Relaxed point defects in Sr14Sn3As12 (R3)

Each is one defect in a periodic cell, named by the atoms that it adds and removes. Nearby atoms may have rearranged, and its site needn't be the most stable one. Unless it was free, the lattice is the bulk crystal's, which may come from another functional.

One Sr vacancy (As24Sn6Sr27, charge -2), relaxed in r2SCAN+rVV10:
57
Lattice="-6.5291 -11.3087 0 -13.0582 0 0 0 -7.5392 -11.5115" pbc="T T T"
Sr -15.163 -17.206 -11.36
As -7.346 -13.632 -11.361
Sr -13.849 -12.196 -11.372
Sr -13.063 -7.541 -11.378
Sr -10.162 -15.833 -11.349
As -4.069 -10.866 -11.343
As -8.13 -9.438 -11.323
Sn -6.514 -11.319 -10.365
Sr -4.216 -13.724 -9.989
Sr -9.769 -12.11 -10.013
Sr -5.597 -8.108 -9.996
As -17.812 -16.811 -9.888
As -12.175 -10.107 -9.901
As -2.663 -7.026 -9.881
Sn -13.052 -15.084 -9.335
Sr -7.439 -15.952 -8.637
Sr -15.129 -9.786 -8.648
Sr -10.072 -8.216 -8.644
As -10.599 -14.548 -8.149
As -14.73 -13.237 -8.138
As -7.303 -6.155 -8.149
Sn -6.529 -11.314 -7.533
Sr -16.355 -15.867 -7.256
Sr -12.091 -11.843 -7.261
Sr -4.199 -6.219 -7.239
As -5.818 -13.787 -6.993
As -9.028 -10.684 -6.985
As -4.737 -9.466 -6.998
Sr -13.058 -15.081 -5.763
Sr -8.707 -13.468 -5.632
Sr -16.63 -12.112 -5.629
As -13.893 -9.946 -5.615
Sr -7.306 -8.352 -5.646
As -10.532 -7.069 -5.595
As -1.663 -5.601 -5.576
Sn -13.049 -7.543 -5.065
Sr -10.772 -9.948 -4.208
Sr -3.219 -8.309 -4.219
Sr -12.114 -4.362 -4.212
As -11.371 -13.128 -4.01
As -5.676 -6.212 -4.022
As -9.059 -3.291 -4.004
Sn -6.523 -11.312 -3.594
Sr -14.084 -11.81 -3.016
Sr -8.844 -6.297 -3.001
Sr -3.185 -4.515 -2.987
As -17.126 -10.778 -2.418
As -8.195 -9.463 -2.403
As -0.776 -2.375 -2.416
Sn -13.057 -7.547 -2.09
Sr -6.538 -3.767 -2.057
Sr -9.819 -12.082 -1.446
Sr -5.555 -8.086 -1.44
Sr -10.735 -2.442 -1.436
As -12.332 -9.966 -1.285
As -15.517 -6.954 -1.28
As -11.319 -5.711 -1.293

One Sr vacancy (As24Sn6Sr27, charge -3, atomic moments summing to 0.5 μB), relaxed in r2SCAN+rVV10:
57
Lattice="-6.5291 -11.3087 0 -13.0582 0 0 0 -7.5392 -11.5115" pbc="T T T"
Sr -15.154 -17.216 -11.36
As -7.356 -13.627 -11.368
Sr -13.866 -12.203 -11.365
Sr -13.064 -7.539 -11.404
Sr -10.158 -15.814 -11.341
As -4.058 -10.871 -11.348
As -8.117 -9.442 -11.326
Sn -6.503 -11.325 -10.295
Sr -4.236 -13.728 -9.965
Sr -9.754 -12.087 -9.986
Sr -5.58 -8.13 -9.974
As -17.805 -16.828 -9.914
As -12.192 -10.101 -9.927
As -2.648 -7.009 -9.911
Sn -13.06 -15.084 -9.344
Sr -7.411 -15.974 -8.627
Sr -15.122 -9.753 -8.639
Sr -10.094 -8.226 -8.64
As -10.61 -14.542 -8.161
As -7.298 -6.156 -8.156
As -14.734 -13.243 -8.142
Sn -6.524 -11.313 -7.403
Sr -16.352 -15.885 -7.261
Sr -12.104 -11.833 -7.269
Sr -4.189 -6.21 -7.25
As -5.774 -13.904 -6.98
As -9.149 -10.672 -6.977
As -4.662 -9.362 -6.992
Sr -13.059 -15.08 -5.76
Sr -8.711 -13.461 -5.66
Sr -16.641 -12.119 -5.651
Sr -7.3 -8.356 -5.671
As -13.889 -9.954 -5.601
As -10.528 -7.062 -5.586
As -1.676 -5.602 -5.573
Sn -13.05 -7.542 -5.063
Sr -3.234 -8.31 -4.254
Sr -10.768 -9.959 -4.242
Sr -12.113 -4.351 -4.241
As -11.371 -13.143 -4.004
As -5.692 -6.203 -4.016
As -9.047 -3.281 -3.996
Sn -6.52 -11.321 -3.616
Sr -14.078 -11.812 -3.013
Sr -8.846 -6.289 -2.999
Sr -3.19 -4.517 -2.988
As -17.13 -10.778 -2.429
As -8.185 -9.467 -2.428
As -0.783 -2.369 -2.425
Sn -13.058 -7.545 -2.093
Sr -6.538 -3.766 -2.017
Sr -9.822 -12.08 -1.45
Sr -5.551 -8.079 -1.446
Sr -10.733 -2.451 -1.438
As -12.324 -9.962 -1.282
As -15.524 -6.962 -1.285
As -11.323 -5.705 -1.292

One Sn vacancy (As24Sn5Sr28, charge -2), relaxed in r2SCAN+rVV10:
57
Lattice="-6.5291 -11.3087 0 -13.0582 0 0 0 -7.5392 -11.5115" pbc="T T T"
Sr -15.381 -17.387 -11.479
Sr -9.913 -15.926 -11.477
As -7.344 -13.63 -11.467
Sr -13.901 -11.937 -11.489
Sr -13.067 -7.541 -11.467
As -4.086 -10.852 -11.448
As -8.131 -9.443 -11.422
Sn -6.518 -11.318 -10.429
Sr -4.243 -13.773 -10.089
Sr -9.806 -12.054 -10.111
Sr -5.539 -8.094 -10.113
As -17.92 -16.913 -9.799
As -12.202 -9.978 -9.835
As -2.527 -7.059 -9.802
Sn -13.05 -15.07 -9.45
Sr -7.542 -15.626 -8.76
Sr -15.34 -10.005 -8.752
Sr -9.766 -8.286 -8.748
As -10.663 -14.533 -8.393
As -14.72 -13.297 -8.372
As -7.245 -6.094 -8.403
Sn -6.536 -11.318 -7.598
Sr -16.317 -15.909 -7.3
Sr -12.141 -11.839 -7.297
Sr -13.053 -7.514 -7.265
Sr -4.173 -6.184 -7.282
As -5.752 -13.754 -7.076
As -9.039 -10.758 -7.069
As -4.809 -9.426 -7.098
Sr -13.053 -15.083 -5.837
Sr -8.665 -13.501 -5.667
Sr -16.628 -12.052 -5.675
As -13.999 -10.033 -5.728
Sr -7.352 -8.377 -5.677
As -10.395 -7.107 -5.723
As -1.696 -5.455 -5.699
Sr -11.011 -9.731 -4.322
Sr -15.976 -8.204 -4.318
Sr -12.16 -4.648 -4.339
As -11.381 -13.117 -4.097
As -5.671 -6.213 -4.1
As -9.067 -3.298 -4.099
Sn -6.528 -11.312 -3.669
Sr -14.079 -11.788 -3.189
Sr -8.863 -6.297 -3.173
Sr -3.173 -4.539 -3.152
As -17.141 -10.747 -2.511
As -8.231 -9.478 -2.497
As -0.748 -2.39 -2.509
Sr -6.541 -3.764 -2.144
Sr -9.812 -12.105 -1.623
Sr -5.585 -8.086 -1.611
Sr -10.729 -2.426 -1.592
As -12.335 -10 -1.327
As -15.569 -6.945 -1.288
As -11.297 -5.694 -1.342
Sn -13.06 -7.541 -0.912

One Sn vacancy (As24Sn5Sr28, charge -4), relaxed in r2SCAN+rVV10:
57
Lattice="-6.5291 -11.3087 0 -13.0582 0 0 0 -7.5392 -11.5115" pbc="T T T"
Sr -15.169 -17.16 -11.421
Sr -10.21 -15.869 -11.415
As -7.334 -13.631 -11.439
Sr -13.817 -12.21 -11.437
As -4.085 -10.853 -11.426
As -8.135 -9.45 -11.404
Sr -13.065 -7.535 -11.448
Sn -6.516 -11.317 -10.412
Sr -4.223 -13.765 -10.065
Sr -9.807 -12.082 -10.094
Sr -5.556 -8.085 -10.083
As -17.889 -16.902 -9.794
As -12.214 -10 -9.826
As -2.543 -7.043 -9.785
Sn -13.054 -15.079 -9.496
Sr -7.566 -15.634 -8.792
Sr -15.323 -10.021 -8.783
Sr -9.764 -8.265 -8.787
As -10.648 -14.503 -8.289
As -14.745 -13.296 -8.271
As -7.242 -6.129 -8.278
Sn -6.536 -11.312 -7.572
Sr -16.314 -15.915 -7.268
Sr -12.151 -11.848 -7.277
Sr -4.171 -6.162 -7.254
Sr -13.061 -7.515 -7.212
As -5.777 -13.763 -7.063
As -4.782 -9.439 -7.074
As -9.041 -10.722 -7.048
Sr -13.057 -15.081 -5.85
Sr -8.696 -13.516 -5.683
Sr -16.596 -12.076 -5.685
As -14.006 -10.05 -5.719
Sr -7.35 -8.331 -5.695
As -10.398 -7.106 -5.693
As -1.702 -5.437 -5.686
Sr -11.015 -9.746 -4.289
Sr -15.968 -8.196 -4.282
Sr -12.168 -4.67 -4.285
As -11.378 -13.135 -4.09
As -5.676 -6.204 -4.093
As -9.054 -3.294 -4.086
Sn -6.528 -11.306 -3.648
Sr -14.071 -11.783 -3.137
Sr -8.876 -6.299 -3.111
Sr -3.169 -4.54 -3.107
As -17.128 -10.75 -2.472
As -0.759 -2.389 -2.474
As -8.228 -9.467 -2.449
Sn -13.053 -7.546 -2.332
Sr -6.538 -3.766 -2.137
Sr -9.843 -12.082 -1.6
Sr -5.545 -8.071 -1.589
Sr -10.737 -2.458 -1.58
As -12.351 -10.012 -1.278
As -15.549 -6.929 -1.269
As -11.288 -5.703 -1.276

One Sn vacancy (As24Sn5Sr28, charge -3, atomic moments summing to 0.5 μB), relaxed in r2SCAN+rVV10:
57
Lattice="-6.5291 -11.3087 0 -13.0582 0 0 0 -7.5392 -11.5115" pbc="T T T"
Sr -15.226 -17.211 -11.454
Sr -10.156 -15.886 -11.434
As -7.34 -13.627 -11.446
Sr -13.818 -12.154 -11.447
As -4.081 -10.856 -11.429
As -8.13 -9.445 -11.411
Sr -13.066 -7.543 -11.445
Sn -6.513 -11.317 -10.42
Sr -4.227 -13.768 -10.072
Sr -9.803 -12.063 -10.093
Sr -5.544 -8.094 -10.093
As -17.891 -16.906 -9.793
As -12.21 -9.995 -9.816
As -2.538 -7.044 -9.783
Sn -13.061 -15.082 -9.426
Sr -7.552 -15.626 -8.804
Sr -15.333 -10.016 -8.783
Sr -9.764 -8.272 -8.781
As -10.65 -14.527 -8.324
As -14.728 -13.284 -8.292
As -7.241 -6.121 -8.31
Sn -6.532 -11.314 -7.586
Sr -16.32 -15.91 -7.27
Sr -12.134 -11.843 -7.265
Sr -13.06 -7.521 -7.228
Sr -4.176 -6.185 -7.25
As -5.767 -13.761 -7.068
As -9.041 -10.742 -7.059
As -4.794 -9.43 -7.081
Sr -13.056 -15.084 -5.826
Sr -16.632 -12.056 -5.656
As -14.02 -10.049 -5.717
Sr -7.352 -8.387 -5.657
As -10.396 -7.11 -5.702
As -1.7 -5.426 -5.692
Sr -8.642 -13.481 -5.633
Sr -11.023 -9.74 -4.285
Sr -15.985 -8.193 -4.282
Sr -12.157 -4.661 -4.292
As -11.374 -13.128 -4.1
As -5.673 -6.214 -4.104
As -9.059 -3.291 -4.097
Sn -6.531 -11.305 -3.64
Sr -14.073 -11.79 -3.143
Sr -8.875 -6.295 -3.124
Sr -3.174 -4.533 -3.106
As -17.133 -10.75 -2.482
As -8.23 -9.468 -2.454
As -0.755 -2.389 -2.475
Sn -13.063 -7.535 -2.272
Sr -6.54 -3.766 -2.136
Sr -9.839 -12.084 -1.6
Sr -5.554 -8.073 -1.584
Sr -10.734 -2.459 -1.578
As -12.36 -10.002 -1.277
As -15.546 -6.924 -1.257
As -11.288 -5.709 -1.276

One As vacancy (As23Sn6Sr28, charge +1), relaxed in r2SCAN+rVV10:
57
Lattice="-6.5291 -11.3087 0 -13.0582 0 0 0 -7.5392 -11.5115" pbc="T T T"
Sr -15.238 -17.239 -11.378
Sr -10.099 -15.91 -11.386
As -7.346 -13.616 -11.422
Sr -13.837 -12.138 -11.368
As -4.108 -10.898 -11.376
As -8.113 -9.453 -11.332
Sr -9.856 -12.2 -10.215
Sn -6.54 -11.34 -10.238
Sr -4.214 -13.753 -9.991
Sr -5.583 -8.099 -9.992
As -17.873 -16.935 -9.771
As -2.521 -7.075 -9.798
As -12.105 -10.019 -9.733
Sn -13.022 -15.05 -9.369
Sr -7.515 -15.546 -8.836
Sr -15.452 -10.077 -8.786
Sr -9.654 -8.302 -8.788
As -14.738 -13.255 -8.172
As -7.253 -6.115 -8.157
As -10.551 -14.454 -8.132
Sr -13.062 -7.561 -7.861
Sn -6.793 -11.221 -7.362
Sr -16.352 -15.887 -7.229
Sr -12.21 -11.856 -7.197
Sr -4.133 -6.186 -7.242
As -5.815 -13.723 -7.033
As -4.809 -9.439 -7.008
As -10.53 -7.252 -5.699
Sr -6.509 -3.768 -5.749
Sr -8.631 -13.523 -5.593
Sr -16.691 -12.096 -5.648
As -13.914 -9.825 -5.638
Sr -7.247 -8.259 -5.578
As -1.532 -5.642 -5.613
Sn -13.023 -7.534 -4.644
Sr -3.282 -8.318 -4.3
Sr -12.078 -4.287 -4.261
As -11.322 -13.048 -4.076
Sr -10.875 -9.932 -4.036
As -5.65 -6.176 -4.021
As -9.053 -3.286 -4.025
Sn -6.583 -11.324 -3.626
Sr -14.117 -11.802 -3.088
Sr -8.849 -6.274 -3.044
Sr -3.158 -4.545 -3.01
As -17.194 -10.757 -2.48
As -8.215 -9.465 -2.422
As -0.742 -2.38 -2.394
Sr -6.516 -3.734 -2.008
Sn -13.063 -7.562 -1.797
Sr -9.801 -12.138 -1.45
Sr -5.575 -8.067 -1.486
Sr -10.685 -2.404 -1.484
As -11.306 -5.696 -1.303
As -12.367 -10.025 -1.208
As -15.538 -6.951 -1.234
Sr -13.034 -0.018 -0.019

One interstitial Sr atom (As24Sn6Sr29, charge +2), relaxed in r2SCAN+rVV10:
59
Lattice="-6.5291 -11.3087 0 -13.0582 0 0 0 -7.5392 -11.5115" pbc="T T T"
As -7.37 -13.608 -11.456
Sr -13.003 -7.57 -11.505
Sr -10.088 -15.862 -11.437
Sr -13.78 -12.112 -11.377
As -4.086 -10.89 -11.394
As -8.045 -9.44 -11.367
Sr -15.12 -17.155 -11.256
Sn -6.505 -11.338 -10.405
Sr -9.806 -12.101 -10.067
Sr -4.154 -13.732 -10.038
Sr -5.602 -8.091 -9.991
As -17.858 -16.874 -9.783
As -12.165 -9.987 -9.767
As -2.516 -7.068 -9.822
Sn -13.269 -15.127 -9.446
Sr -7.433 -15.635 -9.037
Sr -15.388 -10.051 -8.836
Sr -9.691 -8.323 -8.817
As -10.832 -14.648 -8.51
As -14.772 -13.228 -8.15
As -7.33 -6.174 -8.137
Sr -13.046 -7.556 -7.851
Sn -6.535 -11.331 -7.59
Sr -12.14 -11.807 -7.258
Sr -4.208 -6.296 -7.279
Sr -16.419 -15.902 -7.21
As -9.058 -10.795 -7.061
As -4.764 -9.491 -6.995
As -6.005 -13.781 -6.871
Sr -9.126 -14.165 -6.339
Sr -13.117 -15.111 -5.843
Sr -16.562 -12.185 -5.779
As -13.901 -9.821 -5.655
Sr -7.301 -8.281 -5.681
As -10.636 -7.101 -5.64
As -1.604 -5.666 -5.63
Sn -13.065 -7.494 -4.635
Sr -8.272 -12.033 -4.452
Sr -10.888 -9.835 -4.178
Sr -3.237 -8.286 -4.242
Sr -12.146 -4.232 -4.193
As -11.194 -13.123 -4.137
As -5.637 -6.175 -4.069
As -9.043 -3.25 -4.028
Sn -5.721 -11.131 -3.41
Sr -14.01 -11.802 -3.095
Sr -8.861 -6.256 -3.086
Sr -3.108 -4.476 -2.977
As -8.073 -9.556 -2.569
As -0.631 -2.326 -2.186
As -16.766 -10.636 -2.054
Sr -6.493 -3.773 -2.113
Sn -13.075 -7.522 -1.789
Sr -5.53 -7.994 -1.467
Sr -10.613 -2.475 -1.408
Sr -9.823 -12.061 -1.284
As -12.305 -9.988 -1.254
As -11.272 -5.703 -1.278
As -15.544 -6.895 -1.247

One interstitial Sr atom (As24Sn6Sr29, charge +1, atomic moments summing to 0.5 μB), loosely relaxed in r2SCAN+rVV10:
59
Lattice="-6.5291 -11.3087 0 -13.0582 0 0 0 -7.5392 -11.5115" pbc="T T T"
Sr -10.072 -15.893 -11.438
As -7.402 -13.618 -11.42
As -4.137 -10.941 -11.391
As -8.1 -9.443 -11.394
Sr -15.164 -17.186 -11.322
Sr -13.765 -12.217 -11.328
Sn -6.548 -11.334 -10.392
Sr -9.825 -12.104 -10.073
Sr -4.181 -13.732 -9.961
Sr -5.606 -8.097 -10.027
As -2.501 -7.085 -9.852
As -17.874 -16.885 -9.796
As -12.171 -9.999 -9.779
Sn -13.277 -15.146 -9.437
Sr -7.447 -15.639 -8.982
Sr -15.383 -10.073 -8.892
Sr -9.705 -8.367 -8.809
As -10.828 -14.644 -8.484
As -7.341 -6.176 -8.16
As -14.78 -13.238 -8.108
Sr -13.056 -7.575 -7.911
Sn -6.536 -11.316 -7.583
Sr -12.143 -11.798 -7.256
Sr -4.188 -6.3 -7.301
Sr -16.44 -15.896 -7.191
As -4.745 -9.465 -7.127
As -9.024 -10.817 -6.931
As -6.008 -13.76 -6.799
Sr -9.159 -14.073 -6.274
Sr -13.104 -15.089 -5.823
Sr -7.29 -8.229 -5.755
Sr -16.606 -12.142 -5.668
As -13.9 -9.829 -5.673
As -10.606 -7.14 -5.663
As -1.582 -5.668 -5.67
Sn -13.025 -7.534 -4.679
Sr -7.905 -12.13 -4.29
Sr -10.793 -9.916 -4.205
Sr -3.16 -8.197 -4.193
As -11.182 -13.113 -4.118
As -5.65 -6.149 -4.066
Sr -12.183 -4.315 -4.128
As -9.059 -3.285 -4.032
Sn -5.675 -10.214 -3.731
Sr -14.005 -11.797 -3.099
Sr -8.853 -6.296 -3.081
Sr -3.124 -4.48 -2.95
As -8.121 -9.539 -2.446
As -16.813 -10.762 -2.144
Sr -6.526 -3.775 -2.105
As -0.788 -2.597 -2.066
Sn -13.061 -7.538 -1.816
Sr -10.711 -2.475 -1.468
Sr -5.489 -7.92 -1.408
Sr -9.85 -12.14 -1.3
As -12.293 -9.996 -1.272
As -11.248 -5.744 -1.263
As -15.536 -6.914 -1.229
Sr -19.527 -11.358 -0.162

One interstitial Sn atom (As24Sn7Sr28, charge +2), relaxed in r2SCAN+rVV10:
59
Lattice="-6.5291 -11.3087 0 -13.0582 0 0 0 -7.5392 -11.5115" pbc="T T T"
Sr -15.23 -17.259 -11.386
Sr -13.822 -12.165 -11.354
As -7.324 -13.592 -11.275
As -4.035 -10.856 -11.334
As -8.099 -9.387 -11.35
Sn -7.744 -16.621 -11.225
Sr -10.687 -15.692 -11.009
Sn -6.468 -11.237 -10.369
Sr -4.28 -13.716 -9.963
Sr -5.612 -8.08 -10.033
As -18.181 -16.905 -9.941
Sr -9.74 -12.07 -9.913
As -2.551 -7.219 -9.887
As -12.171 -10.107 -9.662
Sn -13.248 -14.985 -9.236
Sr -15.39 -10.17 -8.735
Sr -9.7 -8.368 -8.737
Sr -7.67 -15.333 -8.45
As -7.387 -6.129 -8.219
As -14.816 -13.221 -8.052
As -10.699 -14.543 -8.035
Sr -13.118 -7.562 -7.894
Sn -6.478 -11.269 -7.537
Sr -4.227 -6.232 -7.164
Sr -16.373 -15.845 -7.138
Sr -12.085 -11.869 -7.129
As -4.726 -9.415 -6.964
As -5.745 -13.701 -6.881
As -8.962 -10.691 -6.915
Sr -6.486 -3.764 -5.708
As -13.868 -9.866 -5.629
Sr -7.281 -8.306 -5.65
As -10.585 -7.15 -5.635
As -1.569 -5.693 -5.636
Sr -8.648 -13.348 -5.452
Sr -16.569 -12.109 -5.547
Sn -13.021 -7.565 -4.674
Sr -3.218 -8.356 -4.29
Sr -10.741 -9.988 -4.161
Sr -12.098 -4.364 -4.233
As -5.636 -6.207 -4.062
As -9.022 -3.389 -4.04
As -11.337 -13.119 -3.949
Sn -6.373 -11.402 -3.636
Sr -14.031 -11.824 -3.027
Sr -3.127 -4.553 -3.032
Sr -8.843 -6.361 -2.926
As -17.063 -10.848 -2.405
As -8.036 -9.599 -2.375
As -0.692 -2.438 -2.412
Sr -6.47 -3.789 -2.045
Sn -13.087 -7.541 -1.857
Sr -5.38 -7.998 -1.596
Sr -10.529 -2.628 -1.547
Sr -9.767 -12.13 -1.416
As -12.357 -9.983 -1.244
As -15.54 -6.941 -1.199
As -11.313 -5.707 -1.241
Sr -12.733 -0.494 -0.152

One interstitial Sn atom (As24Sn7Sr28, charge +4), loosely relaxed in r2SCAN+rVV10:
59
Lattice="-6.5291 -11.3087 0 -13.0582 0 0 0 -7.5392 -11.5115" pbc="T T T"
Sr -15.195 -17.31 -11.295
As -7.338 -13.666 -11.329
Sr -13.785 -12.204 -11.347
As -4.062 -10.94 -11.325
Sr -10.203 -15.864 -11.2
As -8.052 -9.509 -11.183
Sn -6.464 -11.42 -10.299
Sr -17.099 -13.825 -10.121
Sr -9.792 -12.18 -10.026
Sr -5.529 -8.095 -9.993
As -12.142 -10.01 -9.76
As -2.484 -7.037 -9.762
As -17.898 -16.878 -9.747
Sn -12.99 -14.949 -9.354
Sr -15.36 -10.024 -8.839
Sr -7.479 -15.517 -8.71
Sr -9.747 -8.35 -8.711
As -7.241 -5.977 -8.318
As -14.687 -13.228 -8.177
As -10.571 -14.462 -8.081
Sr -13.057 -7.526 -7.832
Sn -6.484 -11.284 -7.476
Sr -16.361 -15.88 -7.179
Sr -12.076 -11.776 -7.157
Sr -4.101 -6.148 -7.236
As -4.78 -9.413 -6.97
As -8.871 -10.605 -6.56
As -5.768 -13.609 -6.437
Sr -7.308 -7.8 -6.053
Sr -16.192 -12.076 -5.815
Sr -13.043 -15.017 -5.748
As -13.914 -9.859 -5.605
As -10.627 -7.158 -5.62
As -1.577 -5.673 -5.576
Sr -8.863 -13.616 -5.531
Sn -13.107 -7.587 -4.617
Sr -3.375 -8.394 -4.293
Sn -7.371 -10.336 -4.153
Sr -10.895 -9.934 -4.06
Sr -12.053 -4.583 -4.09
As -5.722 -6.214 -4.015
As -9.108 -3.279 -3.981
As -11.407 -13.138 -3.931
Sn -18.792 -12.518 -3.812
Sr -8.867 -6.338 -2.994
Sr -3.202 -4.676 -2.979
Sr -14.069 -11.809 -2.949
As -17.159 -10.899 -2.439
As -0.816 -2.567 -2.325
As -8.417 -9.433 -2.047
Sr -6.544 -3.792 -2.018
Sn -13.032 -7.613 -1.769
Sr -9.88 -12.187 -1.418
Sr -5.589 -8.092 -1.443
Sr -10.589 -2.572 -1.264
As -15.543 -7.098 -1.249
As -11.274 -5.749 -1.19
As -12.335 -10.039 -1.141
Sr -13.039 -0.05 -0.049

One interstitial Sn atom (As24Sn7Sr28, charge -2), relaxed in r2SCAN+rVV10:
59
Lattice="-6.5291 -11.3087 0 -13.0582 0 0 0 -7.5392 -11.5115" pbc="T T T"
As -7.418 -13.571 -11.475
As -4.165 -10.857 -11.474
As -8.169 -9.384 -11.472
Sr -15.204 -17.178 -11.435
Sr -10.177 -15.832 -11.397
Sr -13.603 -12.497 -11.098
Sn -6.583 -11.276 -10.444
Sr -5.571 -8.111 -10.099
Sr -4.218 -13.666 -10.036
Sr -9.765 -11.993 -10.027
As -17.875 -16.853 -9.82
As -2.55 -7.009 -9.805
As -12.144 -9.983 -9.636
Sn -13.111 -15.216 -9.377
Sr -15.348 -10.05 -9.093
Sr -7.526 -15.577 -8.992
Sr -9.727 -8.275 -8.893
As -10.686 -14.541 -8.333
As -14.736 -13.314 -8.153
As -7.293 -6.2 -8.212
Sr -13.09 -7.541 -7.883
Sn -6.54 -11.296 -7.63
Sr -16.365 -15.886 -7.293
Sr -4.146 -6.206 -7.262
As -5.812 -13.799 -7.191
Sr -12.155 -11.81 -7.189
As -4.69 -9.473 -7.207
As -9.012 -10.653 -7.049
Sr -8.92 -13.561 -6.04
Sr -13.085 -15.058 -5.816
Sr -7.238 -8.242 -5.83
As -13.996 -9.872 -5.701
As -10.601 -7.172 -5.703
As -1.578 -5.726 -5.626
Sr -16.854 -12.163 -5.526
Sn -13.071 -7.658 -4.679
Sr -12.019 -4.5 -4.404
Sr -10.565 -9.996 -4.273
Sr -3.363 -8.362 -4.302
As -11.408 -13.098 -4.135
As -5.642 -6.149 -4.105
As -9.056 -3.295 -4.063
Sn -6.319 -10.524 -3.668
Sn -7.027 -13.208 -3.548
Sr -14.106 -11.773 -3.109
Sr -8.804 -6.279 -3.094
Sr -2.963 -4.38 -3
As -17.007 -10.706 -2.275
As -8.237 -9.309 -2.195
Sr -6.494 -3.731 -2.142
Sn -13.072 -7.544 -1.865
Sr -9.844 -12.037 -1.571
Sr -10.865 -2.461 -1.554
Sr -5.518 -7.916 -1.498
As -11.252 -5.72 -1.357
As -12.318 -9.994 -1.328
As -15.542 -6.87 -1.257
As -1.084 -2.59 -1.105
Sr -6.524 -11.244 -0.095

One interstitial Sn atom (As24Sn7Sr28, charge -4), loosely relaxed in r2SCAN+rVV10:
59
Lattice="-6.5291 -11.3087 0 -13.0582 0 0 0 -7.5392 -11.5115" pbc="T T T"
Sr -15.256 -17.204 -11.462
As -3.962 -10.927 -11.479
As -8.068 -9.396 -11.451
As -7.295 -13.565 -11.416
Sr -13.805 -12.146 -11.441
Sn -6.381 -11.289 -10.355
Sr -9.675 -11.842 -10.111
Sr -5.575 -8.065 -10.072
Sr -17.192 -13.775 -9.989
As -12.244 -9.943 -9.876
As -2.48 -7.092 -9.893
As -17.906 -16.888 -9.842
Sn -13.511 -15.195 -9.468
Sn -10.87 -14.489 -8.943
Sr -15.387 -10.078 -8.844
Sr -9.766 -8.255 -8.837
Sr -7.614 -15.466 -8.702
As -7.362 -6.257 -8.152
As -14.817 -13.162 -8.089
Sr -13.079 -7.526 -7.822
Sn -6.548 -11.32 -7.479
Sr -4.228 -6.355 -7.404
Sr -12.074 -11.847 -7.3
Sr -16.361 -15.924 -7.235
As -5.668 -13.957 -6.954
As -9.321 -10.534 -7.016
As -4.669 -9.385 -7.03
As -9.995 -15 -6.553
Sr -13.014 -15.11 -5.849
As -1.623 -5.717 -5.752
Sr -16.631 -12.154 -5.693
As -13.859 -9.912 -5.656
Sr -7.332 -8.405 -5.695
As -10.574 -7.093 -5.609
Sr -8.388 -12.927 -5.383
Sn -13.038 -7.575 -4.624
Sr -3.249 -8.31 -4.381
Sr -12.151 -4.375 -4.357
Sr -10.798 -9.963 -4.288
As -5.753 -6.251 -4.034
As -9.018 -3.276 -4.03
As -11.394 -13.053 -3.922
Sn -6.298 -11.234 -3.598
Sr -3.202 -4.493 -3.397
Sr -14.058 -11.786 -3.09
Sr -8.84 -6.236 -3.108
As -8.14 -9.508 -2.507
As -17.044 -10.714 -2.396
As -0.686 -2.327 -2.44
Sr -6.466 -3.744 -2.086
Sn -13.024 -7.572 -1.794
Sr -10.686 -2.442 -1.551
Sr -9.783 -12.139 -1.476
Sr -5.545 -8.01 -1.497
As -15.573 -6.864 -1.419
As -11.239 -5.68 -1.276
As -12.3 -10.066 -1.236
Sr -6.507 -11.301 -0.057
Sr -9.906 -8.441 -0.126

One interstitial Sn atom (As24Sn7Sr28, charge +3, atomic moments summing to 0.5 μB), relaxed in r2SCAN+rVV10:
59
Lattice="-6.5291 -11.3087 0 -13.0582 0 0 0 -7.5392 -11.5115" pbc="T T T"
Sr -15.218 -17.253 -11.393
As -4.059 -10.893 -11.354
As -7.376 -13.658 -11.339
Sr -13.816 -12.191 -11.344
As -8.088 -9.445 -11.349
Sn -7.63 -16.599 -11.2
Sr -10.65 -15.682 -11.032
Sn -6.482 -11.287 -10.344
As -18.192 -16.901 -9.958
Sr -4.266 -13.734 -9.965
Sr -5.621 -8.074 -10.032
Sr -9.766 -12.081 -9.908
As -2.526 -7.124 -9.873
As -12.178 -10.115 -9.649
Sn -13.229 -14.996 -9.24
Sr -15.387 -10.158 -8.756
Sr -9.699 -8.386 -8.737
Sr -7.697 -15.345 -8.357
As -7.407 -6.13 -8.238
As -14.811 -13.219 -8.076
As -10.7 -14.542 -8.036
Sr -13.106 -7.571 -7.869
Sn -6.493 -11.279 -7.513
Sr -4.248 -6.224 -7.156
Sr -16.36 -15.829 -7.108
Sr -12.089 -11.871 -7.113
As -4.73 -9.422 -6.986
As -8.969 -10.692 -6.91
As -5.751 -13.695 -6.845
Sr -7.286 -8.283 -5.684
Sr -6.482 -3.75 -5.712
Sr -16.54 -12.107 -5.569
As -13.871 -9.865 -5.632
As -10.591 -7.149 -5.65
As -1.578 -5.702 -5.619
Sr -8.674 -13.337 -5.437
Sn -13.02 -7.567 -4.665
Sr -3.214 -8.358 -4.316
Sr -10.747 -9.982 -4.169
Sr -12.104 -4.362 -4.23
As -5.631 -6.203 -4.086
As -9.02 -3.375 -4.049
As -11.342 -13.111 -3.943
Sn -6.391 -11.383 -3.573
Sr -14.028 -11.82 -3.035
Sr -8.85 -6.335 -2.969
Sr -3.131 -4.554 -3.027
As -17.071 -10.857 -2.423
As -0.701 -2.417 -2.412
As -8.032 -9.546 -2.331
Sr -6.472 -3.788 -2.065
Sn -13.079 -7.547 -1.851
Sr -5.344 -7.982 -1.642
Sr -10.526 -2.634 -1.555
Sr -9.791 -12.129 -1.414
As -11.311 -5.704 -1.252
As -12.349 -9.993 -1.235
As -15.533 -6.947 -1.205
Sr -12.735 -0.519 -0.13
